Relaxed structures: P4/nmm TmOI(001) on I-42d CuGaSe2(110)

6 cells of TmOI(001) on 2 of CuGaSe2(110), with [100] along [1-10]; the film is strained by +2.7% and −4.5% in the plane and +1.1% along its normal. The learned potential PET-MAD placed the film on the substrate, for up to three pairs of terminations. DFT then relaxed up to 6 Å on each side of the interface, with the rest of the substrate held and the rest of the film rigid, and the same atoms of each slab alone.

The interface (24 Cu, 24 Ga, 24 I, 24 O, 48 Se and 24 Tm atoms), relaxed in r2SCAN+rVV10:
168
Lattice="4.6083 6.4309 0 -8.9742 6.4309 0 0 0 56" pbc="T T F"
Se -3.401 2.473 7.538
Se -5.584 8.904 7.538
Se -7.938 5.701 7.88
Se -1.146 5.7 7.88
Cu -1.494 3.41 8.483
Ga -5.898 6.819 8.458
Ga 0.893 6.819 8.458
Cu -3.676 9.841 8.483
Cu -6.474 9.459 9.68
Cu 0.317 9.459 9.68
Se 0.098 2.423 9.892
Se -4.485 5.522 9.888
Se 2.306 5.522 9.888
Ga -2.25 6.434 9.877
Ga 4.541 6.435 9.877
Se -2.085 8.853 9.892
Ga -1.067 3.226 11.848
Cu -5.586 6.423 11.833
Cu 1.205 6.423 11.833
Se -5.537 8.832 11.823
Se 1.254 8.832 11.823
Ga -3.25 9.657 11.848
Se -7.863 5.647 11.868
Se -1.071 5.647 11.868
Cu 0 0 13.826
Se 0.021 2.399 13.842
Ga -4.487 3.215 13.826
Ga 2.304 3.215 13.826
Se -4.448 5.639 13.811
Se 2.343 5.639 13.811
Cu -2.183 6.431 13.826
Se -2.161 8.83 13.842
Se -3.356 2.424 15.82
Cu -1.091 3.215 15.804
Se -1.07 5.615 15.789
Ga -5.579 6.431 15.804
Ga 1.213 6.431 15.804
Se -5.539 8.855 15.82
Cu -3.274 9.646 15.804
Se -3.253 12.045 15.789
Ga 0 0 17.782
Se 0.039 2.424 17.767
Cu -4.487 3.215 17.782
Cu 2.304 3.215 17.782
Se -4.466 5.615 17.797
Se 2.326 5.615 17.797
Ga -2.183 6.431 17.782
Se -2.144 8.855 17.767
Se -5.557 8.83 19.745
Se 1.234 8.83 19.745
Ga -1.091 3.215 19.76
Se -7.843 5.639 19.775
Se -1.052 5.639 19.775
Cu -5.579 6.431 19.76
Cu 1.213 6.431 19.76
Ga -3.274 9.646 19.76
Cu 0 0 21.738
Ga -4.487 3.215 21.738
Ga 2.304 3.215 21.738
Se -4.448 5.639 21.723
Se 2.343 5.639 21.723
Cu -2.183 6.431 21.738
Se 0.021 2.399 21.753
Se -2.161 8.83 21.753
Se -3.356 2.424 23.731
Cu -1.091 3.215 23.716
Se -1.07 5.615 23.701
Ga -5.579 6.431 23.716
Ga 1.213 6.431 23.716
Se -5.539 8.855 23.731
Cu -3.274 9.646 23.716
Se -3.253 12.045 23.701
Se 0.027 2.432 25.673
Se -4.455 5.62 25.728
Se 2.352 5.605 25.709
Ga -8.948 6.44 25.695
Ga -2.172 6.448 25.685
Se -2.167 8.87 25.684
Cu -6.672 9.627 25.721
Cu 0.104 9.645 25.701
Se -1.004 5.639 27.646
Se 1.215 8.732 27.632
Ga -1.152 3.213 27.664
Se -7.78 5.636 27.667
Se -5.566 8.729 27.664
Ga -3.318 9.638 27.701
Cu 1.356 6.262 27.812
Cu -5.415 6.256 27.876
Ga -4.762 3.566 29.125
Ga 1.988 3.605 29.074
Cu -2.535 6.611 29.131
Cu 4.232 6.636 29.09
Se -0.049 2.486 29.672
Se -2.202 8.89 29.703
Se 2.279 5.725 29.926
Se -4.47 5.684 29.982
I -1.492 5.858 33.002
I -4.472 8.049 33.035
I 0.795 9.071 32.991
I 1.509 3.722 33.089
I 3.822 6.975 33.08
I -2.19 11.259 33.053
Tm -1.141 3.202 34.94
Tm -4.139 5.349 34.923
Tm 1.158 6.417 34.937
Tm -1.836 8.564 34.925
Tm -7.128 7.491 34.955
Tm -4.82 10.707 34.953
O -2.645 4.276 36.047
O 0.005 4.813 35.967
O -2.985 6.954 35.953
O -0.34 7.491 36.049
O 2.306 8.029 35.963
O -5.972 9.098 35.983
O -0.678 10.168 35.953
O -3.671 12.314 35.986
O 0.348 2.134 36.075
O 2.652 5.35 36.065
O -5.625 6.415 36.061
O -3.322 9.63 36.065
Tm 1.502 3.742 37.096
Tm -1.493 5.884 37.08
Tm 3.802 6.957 37.096
Tm -4.475 8.023 37.092
Tm 0.812 9.1 37.081
Tm -2.169 11.239 37.09
I -1.145 3.203 38.982
I -4.137 5.346 38.982
I 1.159 6.418 38.982
I -7.128 7.49 38.982
I -1.833 8.562 38.982
I -4.824 10.705 38.982
I 1.501 3.738 42.265
I -1.49 5.882 42.265
I 3.805 6.953 42.265
I -4.482 8.025 42.265
I 0.814 9.097 42.265
I -2.177 11.241 42.265
Tm -1.146 3.205 44.168
Tm -4.138 5.349 44.168
Tm 1.158 6.421 44.168
Tm -7.129 7.493 44.168
Tm -1.833 8.565 44.168
Tm -4.825 10.708 44.168
O 0.007 4.815 45.247
O -2.984 6.959 45.247
O 2.312 8.03 45.247
O -5.975 9.102 45.247
O -0.68 10.174 45.247
O -3.671 12.318 45.247
O 0.351 2.135 45.342
O -2.64 4.279 45.342
O 2.655 5.351 45.342
O -5.632 6.423 45.342
O -0.336 7.495 45.342
O -3.327 9.638 45.342
Tm 1.503 3.746 46.426
Tm -1.488 5.889 46.426
Tm 3.808 6.961 46.426
Tm -4.479 8.033 46.426
Tm 0.816 9.105 46.426
Tm -2.175 11.248 46.426
I -1.145 3.205 48.35
I -4.137 5.349 48.35
I 1.159 6.421 48.35
I -7.128 7.493 48.35
I -1.833 8.565 48.35
I -4.824 10.708 48.35

The strained slab of P4/nmm TmOI(001) alone (24 I, 24 O and 24 Tm atoms), relaxed in r2SCAN+rVV10:
72
Lattice="4.6083 6.4309 0 -8.9742 6.4309 0 0 0 28.8" pbc="T T F"
I 1.522 3.76 6.82
I -1.469 5.907 6.82
I 3.826 6.975 6.82
I -4.519 7.968 6.818
I 0.835 9.122 6.82
I -2.215 11.183 6.818
Tm -1.143 3.203 8.719
Tm -4.137 5.342 8.72
Tm 1.161 6.418 8.719
Tm -7.129 7.486 8.72
Tm -1.833 8.558 8.72
Tm -4.825 10.701 8.72
O 0.009 4.81 9.748
O -2.985 6.95 9.748
O 2.313 8.025 9.748
O -5.976 9.093 9.748
O -0.681 10.165 9.748
O -3.672 12.309 9.748
O 0.352 2.13 9.841
O -2.639 4.273 9.841
O 2.656 5.345 9.841
O -5.635 6.411 9.841
O -0.335 7.489 9.841
O -3.33 9.627 9.841
Tm 1.504 3.737 10.871
Tm -1.487 5.881 10.871
Tm 3.808 6.952 10.871
Tm -4.482 8.02 10.871
Tm 0.817 9.096 10.871
Tm -2.178 11.236 10.871
I -1.145 3.197 12.772
I -4.136 5.341 12.772
I 1.159 6.413 12.772
I -7.128 7.484 12.772
I -1.832 8.556 12.772
I -4.824 10.7 12.772
I 1.501 3.733 16.055
I -1.49 5.876 16.055
I 3.805 6.948 16.055
I -4.481 8.02 16.055
I 0.814 9.092 16.055
I -2.177 11.235 16.055
Tm -1.146 3.2 17.957
Tm -4.137 5.344 17.957
Tm 1.158 6.416 17.957
Tm -7.129 7.487 17.957
Tm -1.833 8.559 17.957
Tm -4.825 10.703 17.957
O 0.008 4.81 19.037
O -2.984 6.954 19.037
O 2.312 8.025 19.037
O -5.975 9.097 19.037
O -0.68 10.169 19.037
O -3.671 12.312 19.037
O 0.351 2.13 19.131
O -2.64 4.274 19.131
O 2.656 5.346 19.131
O -5.631 6.418 19.131
O -0.336 7.489 19.131
O -3.327 9.633 19.131
Tm 1.503 3.74 20.215
Tm -1.488 5.884 20.215
Tm 3.808 6.956 20.215
Tm -4.479 8.028 20.215
Tm 0.816 9.099 20.215
Tm -2.175 11.243 20.215
I -1.145 3.2 22.139
I -4.136 5.344 22.139
I 1.159 6.416 22.139
I -7.128 7.487 22.139
I -1.832 8.559 22.139
I -4.824 10.703 22.139
